Relaxed structures: amorphous B60Si40 oxynitride with 15% N

A learned potential made each cell by melting and quenching, and DFT then relaxed it at 0 K.

A cell of the glass, with its volume free (B23N9O51Si15), relaxed in r2SCAN+rVV10:
98
Lattice="10.7738 0 0 0 10.7738 0 0 0 10.7738" pbc="T T T"
Si 5.811 1.224 0.02
O 2.739 5.249 0.197
N 7.326 4.078 0.299
Si 8.742 0.52 0.467
N 9.735 9.864 0.458
B 8.55 4.263 0.562
O 1.694 7.349 0.578
O 7.498 7.689 0.791
O 9.815 4.441 0.857
B 1.384 2.098 1.043
O 3.32 9.832 1.145
O 2.379 1.21 1.312
B 2.469 4.774 1.445
B 2.285 10.64 1.512
O 5.523 1.616 1.56
O 8.564 0.989 2.032
O 3.352 3.869 1.966
Si 10.491 9.397 1.961
O 0.658 2.677 2.058
Si 1.382 7.005 2.147
O 1.147 10.135 2.055
Si 10.765 4.159 2.187
N 1.277 5.269 2.173
O 5.504 6.616 2.223
Si 7.032 7.226 2.221
O 10.772 7.83 2.353
O 8.132 6.192 2.823
B 5.416 1.763 2.88
B 4.143 3.927 3.084
N 2.754 7.381 3.107
O 9.506 9.888 3.142
B 8.77 0.258 3.154
Si 4.303 6.615 3.334
O 6.952 8.47 3.305
O 9.736 4.219 3.422
O 4.865 2.851 3.492
O 5.827 0.751 3.723
O 4.21 5.078 3.832
Si 8.866 5.434 4.044
B 3.246 8.388 4.053
O 2.59 9.509 4.422
B 6.775 0.263 4.518
N 8.159 0.599 4.464
O 10.425 1.184 4.52
N 4.574 7.901 4.476
B 0.892 1.672 4.652
Si 6.178 8.372 4.734
N 2.213 1.087 4.855
O 1.215 3.016 4.947
O 9.882 6.344 4.943
O 7.715 4.909 5.062
B 2.955 10.667 5.071
B 9.29 0.935 5.279
B 2.424 2.426 5.375
O 6.289 9.94 5.354
O 6.901 7.342 5.717
O 4.055 10.755 5.872
O 3.349 2.978 6.18
Si 7.302 5.879 6.314
B 5.091 10.132 6.448
O 9.373 1.051 6.641
Si 10.093 6.319 6.571
O 0.306 10.194 6.851
O 0.301 5.118 6.993
O 0.007 7.675 7.031
O 6.108 5.175 7.082
O 8.621 6.103 7.227
B 10.452 0.534 7.332
B 2.924 3.656 7.3
O 2.389 8.723 7.599
N 5.351 9.617 7.64
Si 0.773 8.897 7.717
O 1.671 3.39 7.794
B 0.499 4.085 7.837
O 3.719 4.497 7.948
O 4.538 6.966 8.093
Si 4.996 5.413 8.227
B 6.227 9.003 8.437
O 0.136 1.076 8.478
Si 3.325 7.887 8.641
O 10.326 3.64 8.738
O 2.283 6.733 9.181
N 6.942 8.376 9.299
O 0.325 9.137 9.266
Si 10.638 2.256 9.54
O 5.629 4.984 9.638
O 5.727 2.607 9.945
O 9.212 7.866 9.919
O 3.772 8.786 9.893
B 10.019 8.932 10.089
B 6.226 3.883 10.22
B 7.836 7.962 10.246
O 4.697 0.168 10.29
O 9.405 1.774 10.454
O 1.146 2.426 10.514
B 2.213 6.439 10.493
O 7.233 0.433 10.662
B 3.956 9.872 10.683

A cell of the glass, with its volume free (B23N9O51Si15), relaxed in r2SCAN+rVV10:
98
Lattice="10.7216 0 0 0 10.7216 0 0 0 10.7216" pbc="T T T"
N 4.021 0.585 0.383
O 7.087 3.275 0.398
O 6.487 7.077 0.497
O 10.197 9.294 0.509
O 6.379 0.074 0.789
Si 9.69 5.748 0.794
B 5.037 10.554 1.047
B 2.777 0.643 1.15
O 2.018 10.231 1.206
B 10.41 8.397 1.517
B 6.555 6.367 1.668
N 9.514 7.231 1.663
Si 6.364 3.687 1.783
O 5.851 5.22 1.83
O 5.036 2.803 1.877
O 9.95 4.554 1.865
N 2.432 1.798 1.963
O 4.649 9.625 1.974
B 1.106 10.047 2.213
O 0.617 8.775 2.44
B 8.485 7.564 2.608
O 7.338 6.803 2.697
B 1.241 1.662 2.801
Si 3.816 2.38 2.801
O 0.706 0.39 2.982
O 7.42 3.431 2.95
B 5.229 9.215 3.141
Si 10.675 4.323 3.268
O 8.626 8.645 3.432
N 0.636 2.747 3.504
O 6.47 9.607 3.479
O 0.977 5.573 3.551
O 4.332 1.104 3.693
O 3.46 3.597 3.828
O 4.467 8.388 3.935
B 7.655 9.361 4.101
Si 7.855 3.648 4.486
N 9.557 3.805 4.539
B 10.467 2.67 4.663
B 3.38 8.596 4.721
B 2.819 3.436 5.024
Si 1.61 6.133 4.965
O 2.539 7.501 4.952
O 7.039 4.925 5.082
Si 3.855 0.735 5.197
O 7.309 2.307 5.222
O 3.202 9.924 5.236
O 7.883 9.87 5.337
O 8.745 6.504 5.425
B 7.402 6.171 5.485
N 2.735 2.033 5.613
N 2.24 4.625 5.685
O 10.675 1.903 5.765
O 0.347 6.551 5.861
O 6.445 7.063 5.909
O 5.206 0.921 6.11
B 9.795 6.596 6.299
B 8.705 9.403 6.367
N 10.101 9.571 6.418
Si 6.479 1.828 6.516
Si 1.351 1.817 6.599
B 0.35 10.238 6.877
Si 6.516 8 7.246
O 5.31 9.115 7.247
O 1.313 0.32 7.281
Si 2.137 4.403 7.384
N 8.069 8.656 7.411
O 6.254 3.155 7.517
O 7.568 1.348 7.703
O 1.395 2.976 7.719
O 9.583 6.742 7.654
O 3.654 4.368 7.951
B 7.355 2.647 8.222
O 1.338 5.55 8.179
B 8.963 7.82 8.208
O 6.379 6.978 8.509
Si 4.854 9.889 8.621
O 4.708 0.798 8.757
O 3.374 9.316 8.981
O 8.145 3.367 9.054
Si 3.976 4.268 9.535
O 9.24 8.052 9.522
B 3.165 8.111 9.578
O 6.074 9.478 9.61
Si 1.568 5.998 9.72
O 1.923 7.585 9.706
B 4.277 1.406 9.931
O 5.353 5.042 9.864
Si 5.64 6.643 9.893
O 4.042 2.732 9.97
O 4.229 7.386 10.017
B 7.904 3.949 10.268
O 2.735 5.01 10.304
B 9.201 9.169 10.298
O 8.269 10.152 10.271
B 6.928 10.155 10.451
O 8.461 5.165 10.618
O 0.269 5.851 10.607

A cell of the glass, with its volume free (B23N9O53Si16), relaxed in r2SCAN+rVV10:
101
Lattice="10.9809 0 0 0 10.9809 0 0 0 10.9809" pbc="T T T"
O 10.219 1.997 0.107
B 8.867 2.159 0.22
B 0.365 4.864 0.195
O 6.939 8.985 0.294
Si 5.441 5.279 0.418
O 3.491 0.145 0.5
O 6.006 2.03 0.508
O 9.06 9.964 0.626
O 1.296 3.976 0.682
N 6.077 6.831 0.776
O 10.597 5.655 1.003
O 10.564 8.273 1.255
O 8.206 1.962 1.424
B 6.819 1.968 1.621
O 2.441 8.959 1.645
B 9.517 9.086 1.577
B 1.85 3.932 1.932
O 5.352 4.563 1.871
Si 0.061 6.876 1.934
Si 3.05 10.457 1.894
O 3.189 3.65 2.013
B 6.631 7.096 2.11
O 1.656 6.819 2.166
B 2.537 7.846 2.431
B 4.196 4.378 2.59
O 7.758 6.471 2.576
O 1.984 0.354 2.69
O 4.412 10.177 2.747
O 6.294 1.921 2.889
O 6.084 8.052 2.932
N 8.853 8.895 2.855
O 1.157 4.2 3.062
O 9.778 3.741 3.259
N 10.622 0.56 3.442
O 10.277 6.7 3.357
B 8.033 9.843 3.411
B 1.019 0.849 3.533
Si 8.787 7.299 3.547
N 3.497 7.697 3.49
Si 4.807 8.842 3.558
B 10.97 4.146 3.763
O 4.08 4.996 3.796
B 9.599 1.202 3.885
N 7.248 10.658 3.989
B 8.795 3.397 4.172
Si 6.947 1.284 4.271
N 8.553 1.986 4.365
O 1.412 1.776 4.493
Si 3.593 6.335 4.56
O 8.109 4.364 4.847
O 3.763 1.625 4.914
B 2.549 2.258 5.046
O 0.056 4.434 5.092
O 8.367 7.421 5.069
O 5.085 9.22 5.112
O 2.193 6.022 5.305
O 4.711 6.73 5.68
N 6.081 1.611 5.756
O 2.481 3.43 5.767
B 4.651 1.511 5.948
Si 1.458 4.691 5.864
B 7.758 4.399 6.183
Si 5.19 8.152 6.32
Si 7.937 7.086 6.589
O 7.39 5.58 6.725
O 7.789 3.318 6.996
O 6.672 8.033 6.952
O 4.096 1.314 7.201
Si 6.975 1.945 7.22
O 0.986 4.912 7.376
O 8.099 0.821 7.457
O 4.213 8.638 7.514
O 9.268 9.507 7.547
O 9.221 7.193 7.561
B 9.904 8.335 7.92
Si 8.912 10.811 8.415
B 4.55 1.593 8.467
N 5.909 2.111 8.618
N 0.133 8.32 8.615
O 3.516 6.423 8.682
O 0.613 2.667 8.796
Si 1.152 4.178 8.781
Si 3.883 7.983 8.944
O 10.283 0.445 8.988
B 1.289 8.54 9.067
O 2.727 4.246 9.197
O 3.7 1.389 9.508
B 3.408 5.366 9.55
O 2.519 8.712 9.507
O 7.878 10.4 9.613
Si 0.17 1.501 9.83
O 0.256 5.024 9.839
O 5.092 8.231 9.962
O 8.151 2.534 10.082
Si 6.523 2.75 10.104
O 6.235 4.349 10.324
O 1.525 0.843 10.413
B 2.898 0.809 10.443
O 3.952 5.486 10.795
B 7.947 9.789 10.82
B 6.013 8.024 10.947

A cell of the glass, with its volume free (B23N9O51Si15), relaxed in r2SCAN+rVV10:
98
Lattice="11.0775 0 0 0 11.0775 0 0 0 11.0775" pbc="T T T"
N 4.795 9.888 0.003
O 2.849 0.395 0.063
B 7.747 9.177 0.375
O 5.919 6.7 0.483
B 9.012 0.311 0.64
O 10.086 4.933 0.747
O 3.579 6.676 0.963
B 7.188 6.815 1.046
O 7.935 7.97 1.01
B 4.82 7.218 1.085
N 8.101 10.39 1.114
O 9.121 1.571 1.22
N 1.587 2.047 1.206
B 2.45 0.912 1.265
O 0.976 6.561 1.413
B 5.193 9.63 1.405
O 2.169 8.877 1.555
O 7.633 5.755 1.733
Si 2.338 7.282 1.821
O 4.995 8.357 1.869
Si 0.019 5.38 1.956
O 5.93 10.427 2.236
B 0.784 2.646 2.281
O 2.827 0.246 2.408
B 7.296 10.347 2.352
N 0.979 4.083 2.485
Si 9.178 2.223 2.745
Si 1.993 9.963 2.737
O 0.444 10.421 2.829
O 8.697 3.75 2.885
Si 8.53 5.361 3.026
O 10.033 5.981 3.027
N 10.871 1.952 3.15
O 3.24 3.71 3.388
O 2.604 7.083 3.417
B 1.986 4.239 3.543
O 5.514 5.087 3.603
O 7.89 10.047 3.564
N 8.132 1.364 3.775
O 5.591 2.5 3.854
Si 0.071 0.462 3.974
B 8.591 0.011 4.093
Si 4.683 3.808 4.15
B 6.214 6.095 4.212
N 2.49 9.384 4.261
N 7.675 6.031 4.369
B 2.544 7.969 4.463
O 5.512 7.181 4.647
Si 6.802 1.871 4.74
O 1.554 4.864 4.671
O 9.814 10.949 4.692
O 1.281 0.537 5.06
B 8.283 6.851 5.418
Si 2.586 10.685 5.424
O 6.42 0.533 5.545
N 3.988 0.327 5.708
O 4.468 3.967 5.745
O 9.634 6.8 5.678
O 2.443 7.478 5.743
B 5.258 10.858 5.74
O 7.234 3.025 5.8
B 1.482 4.673 6.008
Si 5.913 7.97 6.016
O 5.534 9.503 6.01
O 7.506 7.659 6.208
B 3.618 3.501 6.695
O 2.278 3.814 6.702
O 0.551 5.337 6.729
B 7.918 3.553 6.812
O 9.313 3.508 7.022
Si 10.561 6.509 6.961
O 1.983 9.835 6.995
O 4.994 7.234 7.141
Si 1.944 8.111 7.133
O 0.399 7.785 7.421
O 4.016 2.767 7.772
O 7.411 4.351 7.864
O 2.211 1.219 7.972
O 9.609 6.01 8.175
B 4.383 7.812 8.206
Si 8.998 4.515 8.321
O 2.989 7.745 8.302
Si 1.96 10.79 8.428
B 2.985 2.242 8.507
O 5.164 8.449 9.097
O 0.533 10.499 9.144
O 3.232 10.245 9.255
O 2.725 2.7 9.762
O 9.419 3.998 9.775
B 10.893 0.306 9.951
O 0.256 1.586 10.012
B 5.656 9.163 10.124
O 7.015 9.173 10.298
O 0.652 4.028 10.473
B 3.628 10.513 10.548
Si 1.359 2.588 10.632
O 9.793 10.972 10.633
B 10.404 4.321 10.665

A cell of the glass, with its volume free (B23N9O51Si15), relaxed in r2SCAN+rVV10:
98
Lattice="11.0685 0 0 0 11.0685 0 0 0 11.0685" pbc="T T T"
B 5.82 9.846 0.114
O 0.65 1.6 0.293
Si 10.601 7.371 0.517
O 3.655 1.94 0.738
B 8.582 6.911 0.728
B 0.377 2.636 1.145
O 10.306 3.368 1.1
Si 2.811 3.232 1.188
N 9.701 6.061 1.194
O 7.335 7.057 1.199
O 6.49 9.785 1.317
N 0.004 8.538 1.742
O 2.458 8.219 1.783
O 1.419 2.942 1.983
Si 9.615 4.537 1.983
Si 7.029 8.443 2.023
B 1.318 8.937 2.037
O 8.045 4.249 2.112
O 3.622 4.102 2.241
O 10.333 10.94 2.466
B 4.257 5.166 2.697
O 8.439 8.882 2.724
Si 9.937 9.38 2.821
O 6.047 2.577 2.856
N 5.68 5.321 2.94
B 2.788 7.467 2.923
O 1.534 10.182 2.852
N 3.821 6.529 2.953
B 5.278 6.706 3.031
O 5.911 7.893 3.044
B 0.432 0.138 3.088
Si 6.782 4.047 3.074
O 10.211 4.422 3.496
O 0.654 1.094 3.975
O 1.016 5.761 4.014
N 1.987 7.938 4.113
O 4.012 9.74 4.115
Si 2.425 9.573 4.296
B 11.03 4.946 4.417
O 10.42 9.335 4.391
Si 6.122 2.327 4.499
B 1.033 6.994 4.639
O 7.083 3.686 4.668
O 6.698 0.931 5.017
O 4.627 2.596 5.085
O 6.487 8.968 5.264
Si 1.274 0.979 5.495
Si 4.952 9.527 5.475
O 1.858 10.501 5.46
O 2.415 2.062 5.639
N 0.055 7.192 5.7
O 10.803 4.814 5.784
Si 10.265 8.655 5.889
B 3.683 2.419 6.035
O 8.674 8.543 6.143
B 7.524 9.323 6.093
O 4.14 8.267 6.156
O 4.975 10.909 6.287
B 6.306 0.506 6.365
B 10.884 5.982 6.497
O 0.118 1.129 6.572
N 7.327 10.488 6.889
O 11.006 9.436 7.124
O 6.325 1.634 7.275
B 4.543 7.626 7.292
O 3.894 2.659 7.364
O 4.481 6.262 7.424
B 1.124 9.203 7.808
B 10.713 1.056 7.864
O 10.811 6.04 7.877
O 9.383 1.17 8.096
Si 5.364 2.591 8.099
O 1.538 7.935 8.145
O 5.956 4.122 8.173
O 1.951 10.204 8.21
B 7.554 10.67 8.202
O 5.077 8.414 8.287
Si 5.216 5.463 8.664
Si 0.918 6.62 8.857
B 1.821 0.286 8.954
N 0.518 0.916 9.015
O 1.99 5.448 9.029
B 8.873 0.755 9.359
O 6.155 6.591 9.382
B 5.733 7.912 9.387
N 7.761 10.965 9.459
O 5.113 2.083 9.614
O 2.879 0.714 9.654
O 4.161 4.993 9.809
B 2.82 4.85 9.938
B 10.958 1.249 10.278
O 9.616 1.16 10.448
O 0.545 7.094 10.38
Si 4.18 1.119 10.504
O 5.934 8.686 10.457
O 4.962 10.855 10.928
O 2.314 4.125 10.971
O 9.157 7.92 11.01

A cell of the glass, with its volume free (B23N9O51Si15), relaxed in r2SCAN+rVV10:
98
Lattice="10.9319 0 0 0 10.9319 0 0 0 10.9319" pbc="T T T"
O 2.927 1.284 0.101
Si 3.63 10.752 0.074
O 5.232 10.93 0.095
Si 0.314 3.705 0.235
Si 5.488 6.532 0.157
O 7.496 0.028 0.458
Si 9.088 10.868 0.609
O 6.82 3.097 0.661
O 1.721 3.4 0.967
O 9.556 9.351 0.989
B 6.254 10.813 0.978
B 5.614 3.175 1.182
Si 2.975 2.4 1.302
O 10.268 4.245 1.43
O 3.176 10.01 1.442
N 4.37 3.273 1.457
O 9.601 0.968 1.772
O 5.493 6.489 1.771
B 9.006 8.467 1.882
O 9.647 7.345 2.322
O 7.747 8.666 2.346
O 6.018 10.593 2.312
O 0.83 10.678 2.32
B 9.617 3.835 2.454
Si 2.408 10.703 2.684
N 2.891 1.448 2.822
O 0.927 7.993 2.831
Si 10.498 0.445 3.026
B 10.731 7.296 3.131
Si 4.946 6.945 3.231
O 3.356 7.23 3.181
O 6.707 4.209 3.266
Si 6.68 9.445 3.261
N 8.99 3.359 3.451
B 7.631 3.207 3.615
O 5.588 8.361 3.69
Si 2.203 8.126 3.832
O 9.515 10.406 3.88
O 0.237 1.53 4.027
B 3.281 2.15 3.969
O 2.621 9.705 3.959
O 7.123 2.12 4.321
O 10.64 6.563 4.299
B 6.024 4.634 4.377
N 5.173 5.76 4.44
O 7.296 10.122 4.601
B 8.51 10.712 4.8
N 3.603 2.832 4.994
O 1.712 7.493 5.258
B 0.496 1.412 5.359
B 0.563 6.743 5.368
B 6.622 2.598 5.499
O 6.258 3.938 5.569
B 4.505 5.925 5.749
O 8.773 0.559 5.891
O 0.815 2.55 6.033
O 0.339 0.222 6.063
B 3.87 3.524 6.202
O 3.822 4.92 6.347
O 4.673 7.162 6.343
O 6.509 1.837 6.594
O 0.217 6.206 6.558
Si 9.93 0.305 7.017
O 9.962 4.167 7.031
B 10.161 5.515 7.187
O 4.199 2.844 7.371
Si 0.124 3.024 7.411
B 4.325 7.884 7.428
O 9.483 9.885 7.771
Si 5.522 2.065 7.858
N 4.792 9.207 7.863
O 7.111 10.123 7.891
B 5.747 10.264 8.001
N 10.288 1.628 8.118
O 9.475 6.144 8.19
O 1.277 3.773 8.283
B 8.258 9.535 8.322
O 5.224 0.564 8.353
N 3.294 7.684 8.466
B 3.698 9.041 8.817
O 6.287 2.916 9.014
B 1.29 4.852 9.138
O 2.416 5.552 9.279
O 8.313 8.592 9.297
B 3.201 6.643 9.445
B 10.236 1.461 9.556
Si 9.451 5.534 9.701
O 8.48 4.201 9.821
O 3.174 9.867 9.75
O 9.67 0.338 10.094
Si 6.929 3.876 10.113
N 0.138 5.023 10.07
B 7.794 7.665 10.126
O 6.047 5.201 10.344
O 10.766 2.362 10.439
O 3.969 6.731 10.595
O 8.636 6.651 10.57
O 6.489 7.724 10.562
